Relaxed structures: amorphous Zr57Ni31Y12

A learned potential made each cell by melting and quenching, and DFT then relaxed it at 0 K.

A cell of the glass, with its volume free (31 Ni, 12 Y and 57 Zr atoms), relaxed in r2SCAN:
100
Lattice="12.5997 0 0 0 12.5997 0 0 0 12.5997" pbc="T T T"
Zr 5.071 2.026 0.023
Y 1.834 9.119 0.017
Zr 4.263 5.136 0.079
Zr 10.472 1.94 0.3
Ni 5.128 10.23 0.401
Zr 3.479 11.993 0.808
Ni 9.505 4.26 0.929
Y 7.855 6.689 0.866
Zr 11.472 7.501 1.004
Y 12.318 11.542 1.099
Ni 2.338 4.018 1.301
Zr 9.314 9.926 1.29
Zr 6.863 11.974 1.396
Zr 12.232 4.335 1.457
Zr 7.786 2.531 1.741
Ni 6.842 9.093 1.764
Ni 5.076 7.006 2.052
Zr 2.444 6.63 2.245
Ni 0.57 8.907 2.369
Zr 3.201 1.868 2.528
Ni 5.709 1.462 2.572
Zr 4.374 9.299 2.73
Zr 0.125 1.748 2.937
Zr 9.742 12.579 2.911
Y 5.235 4.449 3.018
Ni 10.11 2.539 3.058
Ni 9.254 8.075 3.097
Y 9.479 5.172 3.317
Zr 1.844 11.087 3.488
Zr 6.866 7.289 3.922
Zr 11.205 9.853 3.852
Zr 1.967 4.217 3.994
Zr 7.84 10.297 3.97
Ni 12.119 12.242 4.123
Ni 1.923 8.391 4.203
Ni 11.871 3.709 4.328
Y 4.947 12.078 4.295
Y 12.378 6.64 4.405
Ni 4.672 2.395 4.705
Y 7.576 1.643 4.82
Ni 6.927 4.78 5.021
Zr 4.058 7.1 5.022
Ni 3.35 9.929 5.36
Zr 2.169 1.479 5.455
Zr 11.297 1.4 5.803
Ni 1.959 6.028 6.026
Y 9.527 7.692 5.961
Zr 9.417 11.483 6.137
Y 9.399 4.024 6.185
Zr 5.78 9.444 6.18
Zr 0.456 11.287 6.252
Zr 4.06 4.265 6.531
Ni 6.919 11.823 6.469
Zr 0.479 3.829 6.58
Zr 6.672 6.322 6.944
Zr 5.212 1.368 7.03
Zr 1.763 8.463 6.964
Ni 6.694 3.52 7.208
Ni 12.209 7.041 7.188
Zr 3.337 11.594 7.328
Ni 8.046 9.35 7.452
Ni 4.093 6.818 7.606
Ni 11.177 12.243 7.9
Zr 11.303 9.549 7.984
Ni 3.033 2.519 8.133
Ni 3.958 9.267 8.058
Zr 0.925 1.13 8.22
Zr 8.647 1.318 8.151
Ni 10.985 2.463 8.257
Zr 11.123 5.308 8.511
Zr 1.744 5.441 8.583
Zr 6.184 11.732 8.898
Zr 8.214 4.563 9.111
Zr 6.117 8.32 9.169
Zr 8.938 10.892 9.24
Zr 9.263 7.662 9.314
Zr 1.22 10.539 9.325
Zr 5.163 5.319 9.542
Zr 5.914 2.345 9.624
Zr 3.405 0.484 10.109
Zr 2.98 7.457 10.084
Zr 12.415 7.568 10.155
Zr 12.27 3.305 10.29
Y 11.378 0.241 10.445
Ni 9.481 2.717 10.379
Zr 2.985 3.49 10.491
Zr 4.079 10.207 10.505
Ni 7.381 6.625 10.772
Zr 11.101 9.826 11.148
Zr 7.859 0.742 11.268
Zr 10.308 5.469 11.485
Ni 1.394 11.731 11.46
Zr 7.345 9.868 11.557
Ni 5.516 12.237 11.564
Zr 7.308 3.961 11.769
Zr 1.071 5.62 11.815
Ni 9.516 8.054 11.825
Zr 5.066 7.827 12.195
Y 1.294 1.782 12.463
Ni 9.559 11.937 12.474

A cell of the glass, with its volume free (31 Ni, 12 Y and 57 Zr atoms), relaxed in r2SCAN:
100
Lattice="12.5908 0 0 0 12.5908 0 0 0 12.5908" pbc="T T T"
Zr 11.701 6.444 0.009
Zr 11.64 0.863 0.176
Zr 0.993 8.996 0.249
Ni 4.306 12.138 0.3
Ni 7.582 6.02 0.423
Y 8.652 11.273 0.45
Zr 3.731 5.324 0.541
Zr 3.918 9.575 0.48
Zr 1.774 12.183 0.589
Ni 11.927 3.512 0.865
Zr 9.116 1.9 0.97
Zr 9.599 4.643 1.023
Zr 3.723 2.232 1.3
Zr 6.555 3.875 1.432
Ni 2.421 7.356 1.612
Ni 1.141 1.842 1.829
Y 9.245 7.91 1.839
Zr 1.032 5.003 1.993
Zr 6.139 10.388 1.99
Y 11.398 10.706 2.016
Y 5.743 7.151 2.097
Ni 10.099 0.37 2.88
Zr 7.464 0.36 2.972
Ni 4.332 4.367 3.026
Ni 1.444 10.399 2.959
Zr 3.874 12.244 2.967
Ni 8.057 5.676 3.131
Zr 0.31 7.988 3.148
Zr 11.571 2.571 3.177
Zr 3.622 9.189 3.556
Zr 10.692 5.565 3.669
Zr 0.805 0.15 3.842
Zr 8.537 3.093 4.001
Zr 5.404 2.3 4.143
Zr 2.276 2.944 4.112
Ni 10.626 8.278 4.25
Y 2.847 6.173 4.444
Ni 6.182 8.321 4.426
Y 8.808 10.448 4.447
Ni 0.309 4.645 4.518
Zr 6.179 5.446 4.802
Zr 5.705 10.973 5.12
Ni 3.382 1.002 5.164
Zr 10.309 0.704 5.422
Ni 1.864 8.569 5.404
Ni 7.542 0.774 5.502
Zr 8.58 7.382 5.494
Y 12.08 10.279 5.504
Ni 0.159 2.243 5.662
Ni 8.651 4.894 5.745
Zr 2.7 11.197 5.928
Ni 6.753 3.22 6.206
Y 12.218 6.868 6.181
Zr 10.927 3.888 6.396
Ni 1.56 4.243 6.504
Ni 7.103 9.268 6.55
Zr 4.673 8.04 6.582
Zr 4.267 3.994 6.689
Ni 0.285 12.532 6.704
Y 5.228 0.807 7.135
Zr 2.097 1.694 7.365
Ni 10.358 11.846 7.474
Zr 8.511 2.11 7.613
Zr 7.84 11.454 7.609
Ni 9.71 6.296 7.723
Zr 2.31 6.212 7.892
Zr 1.753 9.015 8.007
Y 9.98 9.029 7.971
Zr 7.46 5.071 8.106
Zr 11.445 1.581 8.241
Ni 4.987 5.887 8.32
Zr 4.703 10.557 8.309
Ni 2.23 11.945 8.448
Zr 6.951 8.193 8.812
Zr 0.6 3.94 8.932
Ni 10.088 4.163 8.856
Zr 12.338 11.085 8.948
Zr 5.919 2.719 9.35
Zr 11.712 6.596 9.368
Ni 6.753 0.421 9.631
Zr 3.444 4.099 9.877
Y 4.06 7.945 10.178
Ni 8.432 9.917 10.23
Y 9.538 0.016 10.254
Zr 0.827 1.016 10.281
Ni 0.422 8.708 10.334
Zr 3.829 0.758 10.549
Zr 2.41 10.678 10.619
Zr 9.065 6.466 10.685
Zr 8.161 3.241 10.91
Zr 6.121 5.607 10.946
Zr 5.973 10.931 10.932
Zr 11.145 3.622 10.986
Zr 1.562 6.221 11.006
Zr 10.648 9.195 11.337
Ni 12.245 11.19 11.689
Ni 4.965 3.223 11.822
Zr 7.086 8.483 11.953
Zr 1.563 3.247 12.108
Zr 6.333 0.999 12.479

A cell of the glass, with its volume free (31 Ni, 12 Y and 57 Zr atoms), relaxed in r2SCAN:
100
Lattice="12.6088 0 0 0 12.6088 0 0 0 12.6088" pbc="T T T"
Zr 0.755 3.898 0.252
Y 5.928 7.98 0.437
Zr 3.026 5.873 0.511
Y 7.137 4.838 0.673
Ni 8.638 7.283 0.751
Ni 1.587 10.962 1.133
Zr 6.349 11.054 1.058
Zr 9.152 12.534 1.068
Zr 6.256 1.863 1.188
Ni 0.52 6.415 1.433
Ni 10.766 8.341 1.395
Zr 11.719 1.587 1.732
Zr 11.728 11.101 1.907
Y 3.359 2.781 2.221
Ni 1.373 0.477 2.266
Y 10.611 5.58 2.308
Zr 3.823 12.21 2.327
Y 3.344 8.68 2.403
Zr 8.897 2.502 2.618
Zr 9.042 9.868 2.556
Zr 4.904 5.467 3.107
Ni 6.056 9.494 3.149
Ni 0.882 2.604 3.245
Zr 7.646 7.124 3.172
Zr 12.511 8.427 3.189
Ni 6.454 3.343 3.3
Zr 1.55 5.155 3.5
Zr 6.926 12.484 3.478
Ni 8.438 4.69 3.777
Zr 1.527 10.934 3.972
Zr 9.763 0.061 4.15
Ni 12.466 0.579 4.256
Ni 10.141 8.247 4.346
Ni 2.607 0.613 4.416
Ni 12.086 6.29 4.514
Zr 11.342 3.341 4.551
Zr 4.42 10.715 4.893
Zr 7.674 9.621 5.109
Y 5.016 2.029 5.158
Zr 2.086 7.733 5.158
Zr 5.109 7.716 5.184
Zr 11.441 10.745 5.227
Zr 6.637 5.081 5.529
Zr 9.783 6.058 5.597
Zr 1.515 2.414 5.754
Y 8.385 2.35 5.906
Zr 3.527 5.018 6.049
Ni 6.613 12.183 5.992
Ni 0.934 12.341 6.321
Zr 11.886 8.201 6.515
Zr 0.549 5.313 6.676
Ni 9.555 9.108 6.743
Zr 11.396 1.038 6.772
Zr 1.91 10.199 7.139
Zr 3.514 0.065 7.155
Ni 11.172 3.584 7.189
Zr 8.837 11.572 7.287
Zr 7.336 7.377 7.364
Zr 5.672 10.183 7.523
Ni 6.485 3.414 7.602
Zr 3.474 7.622 7.819
Ni 1.223 3.292 8.121
Ni 11.292 6.018 8.127
Zr 8.913 4.792 8.192
Zr 6.451 0.781 8.287
Zr 3.832 2.706 8.356
Zr 11.636 10.794 8.38
Ni 7.952 9.536 8.792
Zr 5.344 5.412 8.858
Zr 9.929 7.939 9.027
Zr 0.97 0.889 9.054
Y 9.662 1.641 9.275
Zr 0.583 7.619 9.285
Ni 5.769 8.182 9.351
Ni 3.91 10.009 9.357
Zr 2.444 5.152 9.576
Zr 11.951 4.042 9.757
Ni 8.824 11.613 9.874
Zr 4.053 0.157 10.139
Zr 1.623 10.709 10.178
Zr 7.056 3.337 10.252
Ni 11.667 9.324 10.467
Zr 6.265 10.456 10.542
Ni 1.901 2.707 10.582
Ni 9.282 4.676 10.614
Zr 7.647 6.768 10.57
Zr 3.566 7.811 10.72
Zr 7.328 0.604 11.285
Y 11.416 12.183 11.31
Ni 5.107 5.676 11.355
Ni 1.015 6.083 11.446
Ni 12.211 2.103 11.504
Zr 4.253 3.196 11.543
Y 10.912 6.491 11.796
Y 9.255 9.605 11.872
Zr 9.786 2.852 12.206
Zr 1.89 0.703 12.34
Zr 3.613 10.451 12.312
Ni 4.699 0.364 12.553
Y 0.678 8.675 12.564

A cell of the glass, with its volume free (31 Ni, 12 Y and 57 Zr atoms), relaxed in r2SCAN:
100
Lattice="12.6359 0 0 0 12.6359 0 0 0 12.6359" pbc="T T T"
Zr 6.909 0.693 0.422
Zr 12.265 5.421 0.552
Zr 9.124 8.494 0.557
Ni 3.825 4.289 0.782
Ni 12.071 2.709 0.925
Zr 9.356 5.044 0.864
Zr 9.802 1.879 1.259
Zr 5.952 8.262 1.298
Zr 8.955 11.517 1.325
Zr 4.457 11.611 1.254
Ni 2.262 0.685 1.5
Zr 2.6 6.551 1.575
Zr 1.497 10.892 1.57
Zr 5.926 5.434 1.734
Zr 1.59 3.545 1.908
Ni 6.744 10.569 1.881
Y 4.533 2.162 2.176
Ni 8.046 6.947 2.232
Zr 11.303 10.372 2.441
Ni 0.853 8.371 2.505
Zr 11.066 7.204 2.778
Zr 0.021 0.777 2.864
Ni 0.66 5.664 3.131
Zr 3.561 9.266 3.118
Zr 11.122 4.058 3.185
Y 7.549 3.188 3.316
Zr 8.26 9.331 3.716
Ni 2.104 2.006 3.829
Zr 6.465 12.454 3.796
Zr 3.743 4.865 3.896
Zr 3.148 12.225 3.972
Ni 5.691 10.136 4.27
Y 9.769 0.393 4.413
Zr 8.696 6.014 4.465
Y 5.574 7.255 4.62
Zr 0.914 10.332 4.623
Zr 1.717 7.16 4.743
Ni 11.746 8.579 4.695
Ni 11.778 2.372 4.905
Ni 10.325 10.524 4.961
Zr 1.106 4.017 5.216
Ni 3.651 9.662 5.727
Ni 7.884 11.307 5.68
Y 4.009 2.191 5.784
Zr 11.393 5.99 5.788
Zr 9.615 3.376 5.99
Y 0.832 0.832 6.279
Ni 3.377 5.26 6.274
Y 6.321 4.452 6.379
Zr 9.816 8.632 6.548
Ni 7.74 7.195 6.566
Zr 4.948 11.841 6.582
Zr 6.638 9.399 6.746
Zr 7.285 1.125 6.793
Ni 12.12 10.964 6.756
Ni 10.861 1.373 7.023
Zr 0.238 8.512 7.144
Ni 1.16 5.955 7.225
Zr 3.427 7.714 7.363
Zr 9.788 11.752 7.45
Ni 1.994 3.352 7.483
Zr 2.104 10.889 7.585
Ni 5.262 2.166 8.193
Zr 12.058 4.052 8.227
Zr 9.099 5.641 8.198
Ni 11.443 6.912 8.372
Ni 7.391 11.415 8.401
Zr 6.144 6.765 8.698
Zr 9.361 2.261 8.837
Zr 3.748 4.555 8.778
Zr 3.113 1.038 8.888
Zr 12.331 0.806 9.343
Y 4.772 10.156 9.377
Zr 6.726 3.822 9.526
Ni 2.036 9.282 9.566
Y 11.92 10.13 9.598
Ni 1.311 2.916 9.692
Zr 1.178 6.937 9.685
Y 8.645 8.973 9.651
Ni 3.743 7.331 9.835
Zr 6.358 0.604 9.851
Ni 9.188 4.374 10.626
Zr 9.201 12.294 10.684
Zr 10.679 6.473 10.798
Zr 2.085 11.562 10.969
Ni 5.935 8.261 11.098
Zr 11.312 3.096 11.175
Zr 4.269 2.51 11.381
Zr 4.817 5.707 11.43
Ni 8.763 2.029 11.476
Zr 1.87 4.696 11.484
Ni 4.525 12.429 11.457
Zr 7.609 6.424 11.567
Zr 1.42 1.667 11.937
Ni 10.196 10.298 11.867
Zr 6.776 10.574 11.885
Y 3.338 8.895 12.135
Zr 6.936 3.457 12.532
Y 12.513 8.66 12.516
Zr 11.809 12.386 12.533

A cell of the glass, with its volume free (31 Ni, 12 Y and 57 Zr atoms), relaxed in r2SCAN:
100
Lattice="12.601 0 0 0 12.601 0 0 0 12.601" pbc="T T T"
Zr 10.709 2.749 0.203
Zr 9.065 7.271 0.349
Zr 7.953 10.466 0.31
Y 1.43 10.02 0.392
Y 7.669 4.025 0.515
Zr 1.844 3.075 0.559
Ni 11.854 7.596 0.571
Zr 1.529 6.458 0.893
Ni 3.363 8.169 1.025
Zr 10.104 12.456 1.046
Ni 10.297 5.153 1.156
Zr 5.967 8.076 1.206
Zr 2.748 0.293 1.306
Ni 5.432 12.533 1.327
Zr 4.987 2.369 1.985
Zr 10.824 9.533 2.04
Ni 5.606 5.116 2.168
Ni 12.513 11.433 2.271
Zr 0.152 4.419 2.444
Ni 8.317 8.768 2.502
Ni 3.082 4.426 2.559
Zr 12.198 1.579 2.779
Zr 3.813 10.004 2.787
Zr 8.089 0.968 2.96
Zr 6.519 10.912 2.998
Zr 1.075 8.498 3.105
Zr 11.001 6.738 3.159
Zr 3.824 6.785 3.247
Ni 8.967 11.001 3.156
Ni 7.13 3.303 3.313
Ni 4.094 12.597 3.35
Zr 9.738 3.822 3.388
Y 7.633 6.316 3.405
Ni 1.413 6.06 3.884
Zr 2.429 2.357 4.016
Zr 1.604 11.731 4.158
Zr 10.753 12.158 4.491
Zr 5.168 4.067 4.602
Ni 10.449 1.984 4.938
Zr 9.307 8.746 5.047
Zr 5.348 0.907 5.14
Zr 6.138 8.918 5.075
Zr 12.109 9.764 5.221
Ni 4.653 10.909 5.215
Ni 0.292 1.098 5.342
Zr 12.283 3.834 5.299
Ni 10.004 5.987 5.333
Ni 7.712 4.706 5.526
Zr 2.639 8.854 5.584
Zr 8.032 2.183 5.729
Zr 0.087 6.942 5.85
Zr 7.841 11.556 5.759
Zr 2.44 4.98 6.08
Ni 4.202 2.88 6.646
Y 4.932 6.506 6.569
Ni 0.157 11.727 6.695
Zr 7.881 6.789 7.069
Y 3.003 11.962 7.136
Zr 1.69 2.29 7.248
Zr 9.84 4.299 7.242
Ni 5.899 11.874 7.306
Ni 7.865 9.376 7.373
Y 11.002 1.395 7.517
Ni 8.044 0.742 7.84
Zr 6.472 4.04 7.775
Y 10.139 10.749 7.88
Zr 0.687 9.442 7.985
Y 10.791 7.325 8.217
Y 5.191 9.427 8.345
Zr 0.279 4.852 8.435
Zr 2.513 7.174 8.401
Zr 5.392 1.426 8.495
Zr 3.378 4.139 9.179
Ni 2.864 1.251 9.295
Zr 0.283 12.114 9.372
Ni 10.821 3.507 9.736
Zr 5.987 6.309 9.667
Ni 4.512 12.031 9.749
Zr 8.252 2.483 9.769
Y 7.377 11.578 9.801
Zr 8.302 8.399 9.939
Zr 8.958 5.34 10.143
Zr 2.547 10.389 10.053
Zr 0.778 2.461 10.322
Ni 6.122 3.75 10.538
Zr 10.317 0.658 10.577
Zr 0.719 7.639 10.706
Ni 1.829 5.291 10.897
Ni 10.658 7.296 10.938
Zr 3.948 7.947 11.154
Ni 2.354 0.057 11.333
Y 10.968 10.073 11.309
Zr 4.361 1.756 11.413
Ni 6.422 8.855 11.402
Zr 11.937 5.098 11.616
Ni 6.807 6.344 12
Zr 4.897 10.906 12.116
Zr 7.254 0.836 12.415
Zr 0.051 0.348 12.495
Y 4.316 5.08 12.47

A cell of the glass, with its volume free (31 Ni, 12 Y and 57 Zr atoms), relaxed in r2SCAN:
100
Lattice="12.627 0 0 0 12.627 0 0 0 12.627" pbc="T T T"
Zr 6.917 11.436 0.093
Y 11.131 10.889 0.288
Y 0.322 6.618 0.486
Zr 9.055 0.863 0.556
Y 6.345 5.108 0.623
Zr 8.852 7.166 0.736
Zr 5.874 1.611 0.877
Zr 10.048 4.161 1.095
Y 2.622 1.646 1.168
Ni 0.506 3.93 1.24
Zr 4.087 11.08 1.248
Y 3.154 4.995 1.529
Zr 1.267 9.66 1.695
Ni 1.137 12.126 1.682
Ni 11.55 0.175 2.165
Zr 4.304 7.882 2.291
Zr 8.372 9.793 2.329
Ni 1.796 7.361 2.627
Ni 7.09 12.241 2.551
Ni 10.173 2.096 2.7
Ni 6.908 7.604 2.659
Ni 4.791 3.084 2.849
Ni 8.424 5.54 2.846
Ni 5.817 9.946 2.786
Zr 12.582 2.347 3.029
Y 11.1 7.875 2.963
Y 7.63 2.786 3.101
Zr 5.051 0.309 3.672
Ni 2.382 3.352 3.684
Zr 0.556 5.387 3.676
Zr 9.26 12.471 3.684
Zr 5.845 5.367 3.899
Zr 11.969 10.913 3.895
Zr 3.359 10.249 4.074
Zr 10.326 4.239 4.336
Y 1.932 0.47 4.366
Ni 9.481 9.815 4.673
Zr 8.559 7.262 4.775
Zr 1.227 8.333 4.922
Zr 3.109 5.961 5.069
Zr 5.377 8.013 5.154
Zr 6.903 10.608 5.181
Ni 9.334 2.003 5.359
Zr 4.203 2.951 5.379
Ni 11.165 6.369 5.359
Zr 11.587 0.91 5.746
Zr 7.116 0.846 5.834
Zr 0.602 3.387 5.933
Zr 11.196 8.831 6.224
Y 7.753 4.127 6.436
Ni 3.14 9.431 6.511
Zr 0.938 11.064 6.526
Zr 9.61 11.593 6.721
Zr 4.273 11.894 6.693
Ni 7.121 7.061 6.846
Ni 10.673 3.466 6.944
Zr 0.411 6.108 7.014
Zr 5.19 5.415 7.29
Ni 0.787 8.684 7.71
Zr 8.555 9.067 7.823
Zr 5.49 9.165 7.87
Y 2.037 1.209 8.037
Zr 5.359 2.118 8.029
Y 9.9 5.95 7.983
Zr 3.066 7.392 8.027
Zr 9.221 1.568 8.144
Zr 6.863 11.742 8.258
Zr 2.657 4.327 8.463
Zr 12.214 3.447 9.044
Zr 2.257 10.311 9.114
Y 12.027 12.233 9.287
Zr 11.505 8.901 9.437
Ni 4.146 0.317 9.461
Zr 7.068 7.009 9.689
Zr 6.708 4.095 9.79
Zr 0.976 6.519 9.963
Ni 4.762 8.245 10.138
Ni 7.028 9.595 10.161
Zr 9.138 11.163 10.228
Ni 9.172 8.25 10.41
Zr 6.945 1.121 10.577
Zr 9.599 3.35 10.553
Zr 4.793 10.839 10.623
Zr 4.092 5.858 10.683
Ni 10.119 0.836 10.776
Ni 1.997 1.361 10.797
Zr 4.342 2.777 10.928
Zr 10.68 6.194 10.942
Zr 1.632 3.823 11.383
Ni 8.325 5.512 11.427
Ni 0.531 9.381 11.398
Ni 11.872 4.167 11.782
Zr 1.851 11.629 11.819
Ni 4.33 0.381 11.887
Zr 2.86 8.5 11.936
Ni 11.002 8.323 12.245
Zr 12.118 1.606 12.317
Ni 7.69 3.075 12.269
Ni 8.636 9.571 12.317
Zr 6.122 8.555 12.519
